Relaxed structures from a DFT study of interstitial H near the interface of h-BN on monolayer MoS2

They can include metastable forms and reference structures, such as a clean host or a free molecule. Learned potentials proposed many of the starting structures, and made any amorphous part.

A periodic cell (B126HMo26N126S52, net moment 1 μB), relaxed in r2SCAN+rVV10:
331
Lattice="11.4384 0 0 0 19.8119 0 0 0 16.3476" pbc="T T T"
S 4.858 0.548 1.514
S 1.795 1.315 1.485
S 7.046 2.833 1.535
S 3.959 3.6 1.525
S 0.87 4.359 1.541
S 9.243 5.117 1.538
S 6.158 5.879 1.525
S 3.075 6.641 1.528
S 0.001 7.403 1.526
S 8.359 8.165 1.521
S 5.278 8.925 1.52
S 2.198 9.688 1.519
S 10.561 10.45 1.517
S 7.482 11.214 1.515
S 4.401 11.976 1.514
S 1.322 12.734 1.511
S 9.683 13.499 1.511
S 6.606 14.265 1.513
S 3.526 15.022 1.509
S 0.445 15.772 1.502
S 8.802 16.551 1.514
S 5.73 17.314 1.515
S 2.652 18.066 1.503
S 10.999 18.803 1.481
S 7.926 19.611 1.534
S 10.115 2.08 1.564
Mo 0.042 0.762 2.999
Mo 3.094 0.036 3.058
Mo 8.349 1.572 3.115
Mo 5.274 2.326 3.078
Mo 2.199 3.087 3.08
Mo 10.551 3.863 3.118
Mo 7.473 4.618 3.086
Mo 4.399 5.374 3.082
Mo 1.319 6.137 3.088
Mo 9.677 6.906 3.082
Mo 6.598 7.659 3.079
Mo 3.518 8.422 3.078
Mo 0.44 9.185 3.077
Mo 8.8 9.947 3.073
Mo 5.721 10.708 3.072
Mo 2.641 11.469 3.071
Mo 11.002 12.231 3.069
Mo 7.924 12.994 3.068
Mo 4.844 13.755 3.067
Mo 1.764 14.513 3.064
Mo 10.125 15.276 3.065
Mo 7.046 16.04 3.069
Mo 3.967 16.799 3.063
Mo 0.886 17.551 3.052
Mo 9.245 18.327 3.073
Mo 6.165 19.09 3.078
S 4.837 0.542 4.63
S 1.756 1.294 4.608
S 7.01 2.844 4.643
S 3.955 3.595 4.635
S 0.895 4.362 4.649
S 9.226 5.15 4.645
S 6.154 5.886 4.641
S 3.081 6.647 4.638
S 0 7.414 4.639
S 8.356 8.176 4.634
S 5.278 8.932 4.632
S 2.199 9.696 4.631
S 10.56 10.458 4.628
S 7.482 11.219 4.627
S 4.401 11.981 4.626
S 1.321 12.741 4.624
S 9.685 13.503 4.623
S 6.605 14.264 4.625
S 3.523 15.025 4.62
S 0.447 15.783 4.618
S 8.807 16.545 4.624
S 5.721 17.305 4.625
S 2.643 18.067 4.61
S 11.015 18.837 4.605
S 7.919 19.58 4.642
S 10.034 2.153 4.787
H 9.305 2.858 5.735
B 0.813 11.692 7.948
N 11.161 12.635 7.925
B 11.434 14.05 7.919
N 1.358 14.522 7.922
B 8.982 14.522 7.943
N 10.344 14.994 7.921
N 7.893 15.465 7.949
B 1.63 15.938 7.939
N 5.442 15.937 7.949
N 2.991 16.409 7.943
B 5.714 17.352 7.944
N 4.625 18.296 7.949
B 2.446 0.37 8.017
N 6.26 0.37 7.971
N 3.807 0.843 7.986
B 6.53 1.785 7.98
B 4.079 2.257 7.976
N 7.894 2.256 8.019
B 1.629 2.728 8.037
N 5.442 2.729 7.957
N 2.989 3.2 7.992
N 0.539 3.672 8.05
B 8.163 3.673 8.015
B 5.713 4.144 7.957
N 9.527 4.143 8.031
B 3.262 4.615 7.97
N 7.076 4.616 7.972
B 0.812 5.087 8
N 4.625 5.088 7.95
N 2.173 5.559 7.973
B 9.8 5.561 7.995
B 7.348 6.033 7.978
N 11.161 6.03 7.981
B 4.897 6.504 7.974
N 8.71 6.503 7.979
B 2.447 6.975 7.971
N 6.259 6.976 7.987
N 3.809 7.447 7.988
B 11.434 7.447 7.962
N 1.357 7.918 7.963
B 8.982 7.92 7.982
B 6.531 8.391 8.02
N 10.344 8.39 7.962
B 4.082 8.862 8.019
N 7.893 8.863 8.014
B 1.631 9.334 7.973
N 5.443 9.334 8.049
N 2.992 9.805 8.011
B 10.616 9.806 7.961
N 0.541 10.276 7.954
B 8.165 10.278 8.015
N 9.526 10.749 7.977
B 3.265 11.22 8.012
N 7.076 11.22 8.045
N 4.625 11.691 8.046
N 2.175 12.162 7.97
B 9.799 12.164 7.955
B 7.348 12.635 8.009
B 4.897 13.106 8.012
N 8.709 13.107 7.967
B 2.447 13.578 7.954
N 6.258 13.578 8.007
N 3.808 14.049 7.975
B 6.531 14.993 7.966
B 4.08 15.465 7.952
B 10.617 16.41 7.95
N 0.54 16.882 7.96
B 8.166 16.881 7.956
N 9.528 17.353 7.975
B 3.263 17.825 7.96
N 7.077 17.824 7.955
B 0.813 18.296 8.006
N 2.174 18.768 8.001
B 9.801 18.767 8.024
B 7.349 19.239 7.985
B 4.897 19.711 7.964
N 8.711 19.71 8.035
B 11.435 0.84 8.074
N 1.356 1.314 8.061
B 8.983 1.311 8.061
N 10.344 1.785 8.088
B 10.619 3.2 8.072
B 5.715 10.749 8.053
N 11.162 19.239 8.052
B 0.542 10.274 11.25
N 5.716 10.745 11.248
B 9.529 10.745 11.249
N 3.265 11.217 11.246
B 7.078 11.217 11.248
N 0.814 11.689 11.245
B 4.627 11.689 11.246
B 2.176 12.16 11.244
N 9.801 12.16 11.244
N 7.35 12.632 11.244
B 11.163 12.632 11.243
N 4.899 13.104 11.243
B 8.712 13.104 11.243
N 2.448 13.576 11.241
B 6.261 13.576 11.243
B 3.81 14.047 11.242
N 11.435 14.047 11.241
B 1.359 14.519 11.241
N 8.984 14.519 11.242
N 6.533 14.991 11.243
B 10.346 14.991 11.242
N 4.082 15.462 11.241
B 7.895 15.462 11.244
N 1.631 15.934 11.241
B 5.444 15.934 11.243
B 2.993 16.406 11.242
N 10.618 16.406 11.244
B 0.542 16.877 11.244
N 8.167 16.878 11.247
N 5.716 17.349 11.247
B 9.529 17.349 11.249
N 3.265 17.821 11.246
N 0.814 18.292 11.249
B 4.627 18.292 11.25
B 2.176 18.764 11.25
N 2.448 0.368 11.255
B 6.261 0.367 11.261
B 3.81 0.839 11.259
N 11.435 0.839 11.262
B 1.359 1.311 11.262
N 8.984 1.311 11.268
N 6.533 1.783 11.267
B 10.346 1.782 11.269
N 4.082 2.255 11.264
B 7.895 2.254 11.272
N 1.631 2.726 11.266
B 5.444 2.726 11.268
B 2.993 3.198 11.266
N 10.619 3.198 11.272
B 0.542 3.67 11.27
N 8.167 3.67 11.274
N 5.716 4.141 11.269
B 9.529 4.141 11.274
N 3.265 4.613 11.266
B 7.078 4.613 11.272
N 0.814 5.085 11.269
B 4.627 5.085 11.267
B 2.176 5.557 11.266
N 9.802 5.557 11.271
N 7.35 6.028 11.268
B 11.163 6.028 11.268
N 4.899 6.5 11.264
B 8.712 6.5 11.268
N 2.448 6.972 11.262
B 6.261 6.972 11.264
B 3.81 7.444 11.26
N 11.435 7.443 11.262
B 1.359 7.915 11.259
N 8.985 7.915 11.261
N 6.533 8.387 11.258
B 10.346 8.387 11.259
N 4.082 8.858 11.254
B 7.895 8.858 11.257
N 1.631 9.33 11.253
B 5.444 9.33 11.253
B 2.993 9.802 11.251
N 10.618 9.802 11.252
N 8.168 10.273 11.25
B 7.078 17.821 11.251
N 9.801 18.764 11.255
N 7.35 19.236 11.258
B 11.163 19.236 11.256
N 4.899 19.708 11.255
B 8.712 19.707 11.261
B 11.437 0.836 14.45
B 5.717 10.742 14.442
N 7.078 11.214 14.448
N 4.628 11.685 14.444
B 2.448 0.365 14.485
N 6.262 0.364 14.55
N 3.81 0.836 14.523
N 1.359 1.308 14.454
B 8.986 1.307 14.498
N 10.347 1.779 14.466
B 4.082 2.251 14.547
N 7.897 2.25 14.538
B 1.631 2.722 14.494
N 2.993 3.194 14.535
B 10.619 3.193 14.498
N 0.542 3.665 14.502
N 9.53 4.137 14.534
B 0.815 5.08 14.542
N 6.262 6.97 14.541
N 3.812 7.441 14.531
B 8.985 7.913 14.54
B 6.534 8.384 14.495
B 4.084 8.856 14.49
N 7.896 8.856 14.498
B 1.633 9.327 14.531
N 5.445 9.327 14.457
N 2.995 9.798 14.489
B 10.619 9.799 14.542
N 0.543 10.27 14.543
B 8.167 10.271 14.485
N 9.529 10.742 14.518
B 3.267 11.213 14.479
B 0.816 11.685 14.541
N 2.178 12.156 14.515
B 9.801 12.157 14.533
B 7.35 12.628 14.478
B 4.9 13.099 14.472
N 8.712 13.1 14.518
B 2.45 13.571 14.526
N 6.261 13.571 14.478
N 3.811 14.043 14.506
B 8.985 14.515 14.54
B 6.534 14.986 14.52
B 4.083 15.458 14.53
N 7.896 15.459 14.537
B 1.632 15.931 14.539
N 5.445 15.93 14.537
N 2.994 16.403 14.536
B 10.62 16.403 14.533
N 0.543 16.875 14.52
B 8.169 16.874 14.536
B 5.717 17.346 14.548
N 9.531 17.347 14.516
B 3.266 17.819 14.525
N 7.08 17.818 14.544
B 0.815 18.291 14.482
N 4.628 18.29 14.543
N 2.176 18.762 14.486
B 9.804 18.762 14.485
B 7.353 19.233 14.533
N 11.165 19.233 14.45
B 4.9 19.705 14.542
N 8.714 19.704 14.496
B 6.535 1.779 14.558
N 5.444 2.722 14.579
B 8.169 3.665 14.554
B 5.717 4.138 14.586
B 3.265 4.609 14.561
N 7.08 4.609 14.583
N 4.628 5.082 14.582
N 2.176 5.553 14.558
B 9.802 5.552 14.554
B 7.351 6.025 14.564
N 11.164 6.024 14.558
B 4.901 6.497 14.553
N 8.713 6.497 14.56
B 2.45 6.968 14.551
B 11.436 7.44 14.561
N 1.36 7.912 14.553
N 10.347 8.384 14.554
N 11.164 12.628 14.559
B 11.437 14.044 14.561
N 1.36 14.515 14.556
N 10.347 14.988 14.559

A periodic cell (B126HMo26N126S52, charge +1), relaxed in r2SCAN+rVV10:
331
Lattice="11.4384 0 0 0 19.8119 0 0 0 16.3476" pbc="T T T"
S 4.997 0.327 1.514
S 1.925 1.088 1.51
S 10.277 1.854 1.512
S 7.19 2.619 1.509
S 4.118 3.38 1.513
S 1.045 4.147 1.51
S 9.396 4.912 1.51
S 6.316 5.668 1.515
S 3.241 6.43 1.516
S 0.161 7.194 1.518
S 8.519 7.954 1.518
S 5.44 8.712 1.52
S 2.359 9.476 1.52
S 10.719 10.239 1.521
S 7.642 10.999 1.521
S 4.561 11.761 1.522
S 1.479 12.523 1.521
S 9.841 13.284 1.52
S 6.763 14.046 1.52
S 3.681 14.808 1.521
S 0.601 15.566 1.519
S 8.96 16.327 1.517
S 5.879 17.091 1.518
S 2.801 17.85 1.517
S 11.16 18.607 1.511
S 8.073 19.373 1.51
Mo 0.166 0.575 3.062
Mo 8.506 1.343 3.062
Mo 5.435 2.108 3.069
Mo 2.359 2.87 3.067
Mo 10.72 3.644 3.062
Mo 7.637 4.395 3.067
Mo 4.558 5.157 3.071
Mo 1.482 5.921 3.071
Mo 9.839 6.684 3.072
Mo 6.759 7.442 3.074
Mo 3.68 8.204 3.075
Mo 0.601 8.969 3.076
Mo 8.96 9.729 3.076
Mo 5.881 10.49 3.077
Mo 2.8 11.253 3.078
Mo 11.159 12.016 3.078
Mo 8.082 12.777 3.077
Mo 5.002 13.539 3.078
Mo 1.921 14.3 3.077
Mo 10.28 15.062 3.076
Mo 7.201 15.824 3.075
Mo 4.121 16.585 3.075
Mo 1.04 17.344 3.073
Mo 9.398 18.108 3.069
Mo 6.317 18.869 3.071
Mo 3.24 19.631 3.071
S 4.997 0.329 4.626
S 1.921 1.09 4.622
S 10.277 1.854 4.592
S 7.192 2.617 4.621
S 4.116 3.378 4.625
S 1.042 4.143 4.622
S 9.398 4.906 4.622
S 6.318 5.663 4.626
S 3.241 6.426 4.629
S 0.161 7.19 4.629
S 8.52 7.95 4.63
S 5.441 8.709 4.631
S 2.36 9.474 4.632
S 10.719 10.237 4.633
S 7.643 10.998 4.633
S 4.561 11.761 4.633
S 1.479 12.524 4.634
S 9.841 13.286 4.633
S 6.764 14.048 4.633
S 3.681 14.81 4.633
S 0.601 15.569 4.632
S 8.961 16.333 4.629
S 5.88 17.094 4.63
S 2.8 17.854 4.629
S 11.159 18.613 4.623
S 8.075 19.378 4.623
H 10.294 1.855 6.709
N 10.295 1.855 7.772
N 4.576 5.156 7.939
B 11.389 14.118 7.949
N 10.298 15.064 7.933
B 2.408 0.429 8.014
N 6.209 0.437 7.999
N 3.759 0.909 7.989
B 11.431 0.87 8.01
N 1.31 1.381 8.038
B 8.875 1.362 8.009
B 6.467 1.85 8.009
B 4.028 2.324 7.979
N 7.839 2.325 8.032
B 1.586 2.802 8.017
N 5.389 2.797 7.975
N 2.937 3.269 7.979
B 10.579 3.332 8.009
N 0.491 3.747 8.034
B 8.11 3.748 8.012
B 5.663 4.214 7.959
N 9.478 4.218 8.034
B 3.215 4.689 7.961
N 7.029 4.683 7.972
B 0.769 5.175 8.008
N 2.127 5.632 7.972
B 9.752 5.647 8.009
B 7.3 6.106 7.968
N 11.114 6.105 7.996
B 4.85 6.576 7.953
N 8.662 6.576 7.978
N 6.213 7.045 7.959
B 2.402 7.052 7.968
N 3.763 7.518 7.969
B 11.388 7.526 7.968
N 1.312 7.99 7.969
B 8.935 7.996 7.966
B 6.485 8.464 7.988
N 10.298 8.462 7.956
B 4.036 8.935 8.009
N 7.846 8.934 7.979
B 1.585 9.408 7.988
N 5.397 9.404 8.025
N 2.947 9.876 8.025
B 10.571 9.88 7.959
N 0.495 10.348 7.974
B 8.118 10.351 7.989
B 5.669 10.82 8.047
N 9.48 10.82 7.964
B 3.219 11.29 8.045
N 7.03 11.292 8.028
B 0.768 11.762 7.983
N 2.129 12.232 8.023
B 9.753 12.235 7.959
B 7.302 12.705 8.01
N 11.116 12.705 7.953
B 4.852 13.175 8.048
N 8.663 13.178 7.966
B 2.402 13.645 8.009
N 6.212 13.648 8.027
N 3.762 14.117 8.028
N 1.312 14.589 7.968
B 8.935 14.59 7.95
B 6.484 15.06 7.99
B 4.034 15.528 7.994
N 7.846 15.536 7.96
B 1.585 15.999 7.968
N 5.394 16.003 7.983
N 2.945 16.475 7.973
B 10.571 16.474 7.956
N 0.495 16.947 7.97
B 8.116 16.946 7.968
B 5.664 17.414 7.971
N 9.481 17.425 7.972
B 3.218 17.885 7.974
N 7.027 17.891 7.98
B 0.774 18.35 8.007
N 4.577 18.362 7.966
N 2.127 18.834 7.999
B 9.75 18.827 8.012
B 7.287 19.298 8.01
N 11.117 19.305 8.033
B 4.846 19.773 7.98
N 8.658 19.778 8.034
N 4.58 11.761 8.069
N 2.399 0.44 11.249
N 11.386 0.911 11.219
B 1.312 1.383 11.243
N 8.936 1.383 11.219
N 6.484 1.855 11.248
B 10.297 1.855 11.235
B 7.844 2.328 11.242
N 1.582 2.798 11.24
N 10.569 3.27 11.218
B 0.495 3.744 11.242
N 8.118 3.742 11.239
B 9.479 4.216 11.241
N 0.765 5.157 11.247
N 9.752 5.628 11.246
N 0.765 18.364 11.248
N 9.752 18.836 11.239
N 7.301 19.308 11.248
B 11.114 19.305 11.242
B 8.662 19.777 11.242
B 6.212 0.439 11.256
B 3.762 0.911 11.259
N 4.033 2.327 11.256
B 5.395 2.8 11.258
B 2.945 3.271 11.256
N 5.667 4.214 11.256
N 3.216 4.685 11.256
B 7.028 4.687 11.255
B 4.578 5.159 11.261
B 2.127 5.63 11.257
N 7.301 6.1 11.255
B 11.114 6.102 11.253
N 4.85 6.572 11.259
B 8.662 6.574 11.256
N 2.399 7.043 11.258
B 6.211 7.045 11.26
B 3.76 7.517 11.26
N 11.386 7.515 11.255
B 1.309 7.988 11.259
N 8.935 7.987 11.257
N 6.484 8.458 11.258
B 10.296 8.46 11.258
N 4.033 8.93 11.258
B 7.845 8.931 11.259
N 1.581 9.402 11.257
B 5.394 9.403 11.259
B 2.943 9.874 11.258
N 10.569 9.873 11.257
B 0.492 10.345 11.258
N 8.118 10.345 11.257
N 5.667 10.817 11.257
B 9.479 10.817 11.258
N 3.215 11.289 11.257
B 7.028 11.289 11.258
N 0.764 11.76 11.257
B 4.577 11.76 11.258
B 2.126 12.232 11.259
N 9.752 12.232 11.257
N 7.301 12.704 11.257
B 11.113 12.703 11.259
N 4.849 13.176 11.258
B 8.662 13.175 11.259
N 2.398 13.647 11.258
B 6.211 13.646 11.259
B 3.76 14.118 11.26
N 11.386 14.119 11.258
B 1.309 14.589 11.26
N 8.935 14.591 11.258
N 6.484 15.063 11.259
B 10.296 15.061 11.259
N 4.033 15.535 11.26
B 7.845 15.533 11.26
N 1.582 16.006 11.259
B 5.394 16.005 11.262
B 2.944 16.476 11.262
N 10.569 16.477 11.255
B 0.493 16.947 11.258
N 8.118 16.949 11.256
N 5.667 17.421 11.26
B 9.479 17.418 11.255
N 3.216 17.893 11.259
B 7.028 17.891 11.259
B 4.578 18.364 11.262
B 2.127 18.835 11.256
N 4.85 19.78 11.258
B 11.385 0.911 14.45
N 10.296 1.854 14.42
B 10.568 3.269 14.449
N 4.577 11.76 14.441
B 2.397 0.44 14.513
N 6.212 0.439 14.527
N 3.759 0.911 14.539
N 1.308 1.383 14.468
B 8.935 1.382 14.451
B 6.484 1.854 14.518
B 4.032 2.326 14.545
N 7.846 2.325 14.474
B 1.58 2.798 14.49
N 5.394 2.797 14.55
N 2.941 3.269 14.536
N 0.491 3.741 14.47
B 8.118 3.74 14.493
N 9.479 4.212 14.47
N 7.029 4.683 14.54
B 0.763 5.156 14.516
N 2.125 5.628 14.55
B 9.751 5.627 14.514
B 7.3 6.1 14.548
N 11.113 6.099 14.526
N 8.662 6.571 14.541
B 2.398 7.044 14.549
N 3.761 7.516 14.545
B 11.386 7.515 14.548
N 1.309 7.987 14.545
B 8.934 7.987 14.549
B 6.483 8.46 14.524
B 4.033 8.931 14.503
N 7.845 8.931 14.532
B 1.583 9.402 14.523
N 5.394 9.403 14.485
N 2.944 9.874 14.485
N 0.493 10.345 14.536
B 8.117 10.347 14.521
B 5.666 10.818 14.464
N 9.479 10.817 14.546
B 3.216 11.289 14.466
N 7.028 11.289 14.482
B 0.766 11.76 14.528
N 2.127 12.231 14.488
B 7.3 12.704 14.502
B 4.849 13.175 14.464
N 8.661 13.175 14.545
B 2.399 13.646 14.505
N 6.21 13.647 14.485
N 3.76 14.118 14.485
N 1.31 14.59 14.548
B 6.483 15.061 14.525
B 4.032 15.532 14.522
N 5.394 16.005 14.533
N 2.943 16.477 14.546
B 8.118 16.949 14.549
B 5.666 17.42 14.55
N 9.48 17.422 14.541
B 3.215 17.892 14.549
N 7.029 17.893 14.543
B 0.764 18.365 14.519
N 2.125 18.837 14.527
B 9.752 18.836 14.494
B 7.301 19.307 14.516
N 11.113 19.309 14.473
B 4.849 19.779 14.547
N 8.663 19.78 14.472
B 5.667 4.213 14.559
B 3.214 4.685 14.558
N 4.577 5.156 14.579
B 4.849 6.573 14.562
N 6.211 7.044 14.555
N 10.296 8.458 14.558
B 10.569 9.874 14.552
B 9.751 12.232 14.553
N 11.114 12.703 14.559
B 11.386 14.118 14.566
B 8.934 14.59 14.564
N 10.296 15.063 14.583
N 7.844 15.534 14.555
B 1.581 16.005 14.552
B 10.569 16.478 14.562
N 0.492 16.95 14.554
N 4.577 18.364 14.557

A periodic cell (B126HMo26N126S52, charge +1), relaxed in r2SCAN+rVV10:
331
Lattice="11.4384 0 0 0 19.8119 0 0 0 16.3476" pbc="T T T"
S 1.171 0.075 1.516
S 9.536 0.842 1.513
S 6.451 1.605 1.514
S 3.371 2.361 1.518
S 0.294 3.123 1.52
S 8.653 3.888 1.521
S 5.574 4.648 1.522
S 2.494 5.406 1.523
S 10.851 6.17 1.523
S 7.773 6.933 1.524
S 4.697 7.693 1.523
S 1.616 8.455 1.524
S 9.972 9.217 1.523
S 6.895 9.978 1.522
S 3.817 10.74 1.522
S 0.736 11.501 1.522
S 9.094 12.259 1.519
S 6.013 13.02 1.517
S 2.932 13.784 1.518
S 11.294 14.545 1.518
S 8.214 15.302 1.511
S 5.126 16.068 1.51
S 2.05 16.834 1.515
S 10.418 17.596 1.511
S 7.332 18.362 1.513
S 4.244 19.126 1.511
Mo 7.774 0.337 3.066
Mo 4.691 1.089 3.07
Mo 1.612 1.85 3.075
Mo 9.974 2.615 3.075
Mo 6.893 3.378 3.076
Mo 3.814 4.136 3.077
Mo 0.734 4.899 3.079
Mo 9.093 5.663 3.079
Mo 6.014 6.424 3.079
Mo 2.936 7.185 3.08
Mo 11.293 7.948 3.08
Mo 8.213 8.71 3.08
Mo 5.136 9.472 3.079
Mo 2.057 10.233 3.079
Mo 10.413 10.994 3.078
Mo 7.334 11.755 3.076
Mo 4.254 12.518 3.076
Mo 1.174 13.278 3.076
Mo 9.533 14.037 3.073
Mo 6.452 14.802 3.069
Mo 3.37 15.564 3.072
Mo 0.293 16.326 3.072
Mo 8.659 17.081 3.063
Mo 5.56 17.849 3.062
Mo 2.488 18.614 3.071
Mo 10.851 19.376 3.07
S 1.17 0.072 4.628
S 9.534 0.837 4.626
S 6.451 1.6 4.626
S 3.373 2.356 4.63
S 0.294 3.119 4.632
S 8.652 3.884 4.633
S 5.574 4.645 4.633
S 2.495 5.404 4.635
S 10.852 6.169 4.635
S 7.773 6.932 4.636
S 4.697 7.694 4.636
S 1.616 8.456 4.636
S 9.972 9.219 4.636
S 6.895 9.981 4.635
S 3.817 10.743 4.634
S 0.736 11.504 4.634
S 9.093 12.263 4.632
S 6.014 13.027 4.629
S 2.933 13.788 4.63
S 11.292 14.548 4.63
S 8.213 15.307 4.624
S 5.128 16.072 4.623
S 2.05 16.835 4.627
S 10.413 17.596 4.624
S 7.33 18.358 4.595
S 4.247 19.123 4.623
H 7.265 18.218 6.709
N 7.261 18.21 7.772
N 1.543 1.701 7.945
B 8.355 10.663 7.947
B 5.902 11.135 7.945
N 7.264 11.609 7.934
B 5.076 0.292 8.009
N 8.896 0.292 8.023
B 2.629 0.759 7.961
N 6.444 0.763 8.026
B 0.181 1.234 7.961
N 3.995 1.228 7.973
B 9.174 1.72 8.001
B 6.718 2.192 8.002
N 10.532 2.177 7.973
N 8.08 2.65 7.989
B 4.266 2.651 7.973
B 1.816 3.121 7.969
N 5.628 3.121 7.978
N 3.179 3.59 7.975
B 10.806 3.597 7.981
N 0.729 4.063 7.991
B 8.355 4.071 7.973
B 5.901 4.541 7.971
N 9.716 4.535 7.983
B 3.451 5.008 8.003
N 7.264 5.007 7.961
B 1.002 5.48 8.03
N 4.812 5.479 7.988
N 2.363 5.949 8.043
B 9.99 5.952 8.004
B 7.537 6.424 7.966
N 11.351 6.42 8.044
B 5.085 6.895 7.992
N 8.9 6.892 7.984
N 6.447 7.365 7.964
N 3.995 7.836 8.025
B 9.172 8.307 7.986
B 6.72 8.779 7.954
N 10.533 8.777 8.023
B 4.268 9.25 7.998
N 8.082 9.25 7.95
B 1.817 9.719 8.035
N 5.629 9.723 7.955
N 3.178 10.193 8.01
B 10.806 10.189 8.002
N 0.728 10.662 8.014
N 9.716 11.134 7.963
B 3.45 11.605 7.977
B 1 12.073 7.981
N 4.812 12.081 7.955
N 2.361 12.549 7.97
B 9.99 12.544 7.968
B 7.537 13.019 7.967
N 11.349 13.02 7.967
B 5.082 13.491 7.976
N 8.899 13.492 7.982
B 2.63 13.959 7.97
N 6.447 13.969 7.989
B 0.184 14.43 7.974
N 3.993 14.436 7.989
N 1.543 14.907 7.967
B 9.179 14.895 8.019
B 6.716 15.371 8.03
N 10.532 15.379 8.005
B 4.253 15.843 8.023
N 8.082 15.85 8.048
B 1.812 16.318 7.984
N 5.624 16.322 8.05
N 3.175 16.794 8.007
B 10.813 16.786 8.015
B 8.397 17.226 8.014
N 0.726 17.266 7.988
B 5.841 17.718 8.013
N 9.715 17.737 8.035
B 3.433 18.207 8.012
B 0.995 18.681 7.976
N 4.805 18.681 8.032
N 2.355 19.153 7.974
B 9.991 19.158 8.008
N 11.342 19.626 7.972
B 7.545 19.689 8.004
B 2.635 7.365 8.052
B 0.185 7.835 8.052
N 1.546 8.306 8.069
N 5.083 0.286 11.242
B 8.898 0.288 11.245
B 6.444 0.76 11.244
N 6.717 2.172 11.25
N 9.168 14.909 11.249
N 6.717 15.38 11.24
B 8.079 15.849 11.244
N 4.266 15.852 11.25
B 5.627 16.321 11.244
N 8.351 17.267 11.222
N 5.901 17.739 11.222
B 9.715 17.739 11.245
B 7.262 18.211 11.237
B 4.809 18.684 11.245
N 9.986 19.154 11.243
N 7.534 19.626 11.221
N 2.632 0.758 11.259
N 0.181 1.229 11.26
B 3.993 1.231 11.258
B 1.543 1.703 11.264
N 9.168 1.701 11.251
B 10.531 2.174 11.261
N 4.266 2.644 11.258
B 8.079 2.646 11.257
N 1.815 3.116 11.262
B 5.627 3.118 11.26
B 3.176 3.589 11.263
N 10.802 3.587 11.261
B 0.725 4.061 11.264
N 8.351 4.059 11.259
N 5.9 4.531 11.26
B 9.713 4.532 11.262
N 3.449 5.002 11.261
B 7.261 5.004 11.262
N 0.997 5.474 11.261
B 4.81 5.475 11.262
B 2.359 5.947 11.261
N 9.984 5.946 11.26
N 7.533 6.417 11.26
B 11.346 6.418 11.261
N 5.082 6.889 11.259
B 8.895 6.889 11.261
N 2.631 7.361 11.259
B 6.444 7.361 11.261
N 0.18 7.833 11.259
B 3.993 7.833 11.26
B 1.542 8.304 11.26
N 9.167 8.304 11.259
N 6.716 8.776 11.259
B 10.529 8.776 11.26
N 4.266 9.248 11.258
B 8.078 9.247 11.26
N 1.814 9.72 11.259
B 5.627 9.719 11.26
B 3.176 10.191 11.26
N 10.802 10.191 11.259
B 0.725 10.662 11.261
N 8.351 10.663 11.259
N 5.9 11.135 11.258
B 9.712 11.133 11.261
N 3.449 11.607 11.259
B 7.261 11.605 11.26
N 0.998 12.079 11.26
B 4.81 12.076 11.26
B 2.359 12.549 11.262
N 9.985 12.55 11.259
N 7.534 13.021 11.255
B 11.347 13.02 11.262
N 5.083 13.493 11.256
B 8.896 13.491 11.258
N 2.632 13.965 11.26
B 6.444 13.962 11.255
N 0.181 14.437 11.26
B 3.993 14.435 11.259
B 1.543 14.908 11.263
B 10.531 15.379 11.257
N 1.815 16.324 11.26
B 3.176 16.795 11.258
N 10.803 16.796 11.251
B 0.727 17.267 11.261
N 3.449 18.211 11.251
N 0.998 18.683 11.259
B 2.36 19.155 11.261
B 11.349 19.627 11.259
N 1.542 8.304 14.445
B 8.35 17.267 14.449
B 5.899 17.738 14.449
N 7.261 18.21 14.425
B 5.082 0.284 14.504
N 8.894 0.285 14.492
N 6.444 0.756 14.488
N 3.994 1.228 14.547
B 9.167 1.7 14.533
B 6.716 2.172 14.53
N 8.078 2.643 14.542
N 5.627 3.115 14.55
N 3.176 3.588 14.546
B 10.802 3.588 14.544
N 0.726 4.06 14.529
N 9.713 4.531 14.539
B 3.448 5.004 14.515
B 0.998 5.475 14.488
N 4.809 5.475 14.53
N 2.359 5.947 14.473
B 9.986 5.947 14.514
N 11.347 6.418 14.472
B 5.082 6.89 14.524
N 8.896 6.889 14.531
B 2.631 7.362 14.463
B 0.181 7.833 14.464
N 3.992 7.833 14.49
B 9.169 8.304 14.529
N 10.53 8.775 14.491
B 4.264 9.248 14.516
B 1.814 9.719 14.479
N 3.175 10.191 14.504
B 10.802 10.19 14.513
N 0.725 10.662 14.5
B 3.448 11.605 14.539
B 0.997 12.076 14.536
N 2.358 12.549 14.546
B 5.083 13.493 14.541
N 8.895 13.494 14.542
N 6.445 13.966 14.523
B 0.18 14.436 14.549
N 3.994 14.437 14.534
B 9.167 14.909 14.508
B 6.717 15.38 14.477
N 10.528 15.381 14.522
B 4.266 15.852 14.505
N 8.078 15.852 14.459
B 1.814 16.323 14.546
N 5.628 16.323 14.458
N 3.177 16.795 14.522
B 10.8 16.796 14.515
N 0.724 17.267 14.543
N 9.711 17.739 14.476
B 3.449 18.21 14.52
N 4.81 18.681 14.478
B 9.983 19.154 14.505
B 7.533 19.625 14.465
B 2.631 0.757 14.565
B 0.179 1.229 14.567
N 1.542 1.7 14.58
N 10.529 2.172 14.558
B 4.265 2.644 14.551
B 1.814 3.117 14.554
B 8.351 4.059 14.552
B 5.899 4.532 14.552
N 7.261 5.003 14.56
B 7.534 6.418 14.552
N 6.444 7.361 14.552
B 6.716 8.776 14.561
N 8.079 9.247 14.565
N 5.626 9.719 14.559
B 8.351 10.662 14.569
B 5.899 11.134 14.57
N 9.713 11.134 14.552
N 7.261 11.607 14.581
N 4.81 12.078 14.56
B 9.985 12.549 14.552
B 7.534 13.022 14.551
N 11.346 13.021 14.552
B 2.631 13.964 14.551
N 1.542 14.909 14.556
B 0.997 18.682 14.554
N 2.359 19.153 14.557
N 11.345 19.625 14.551
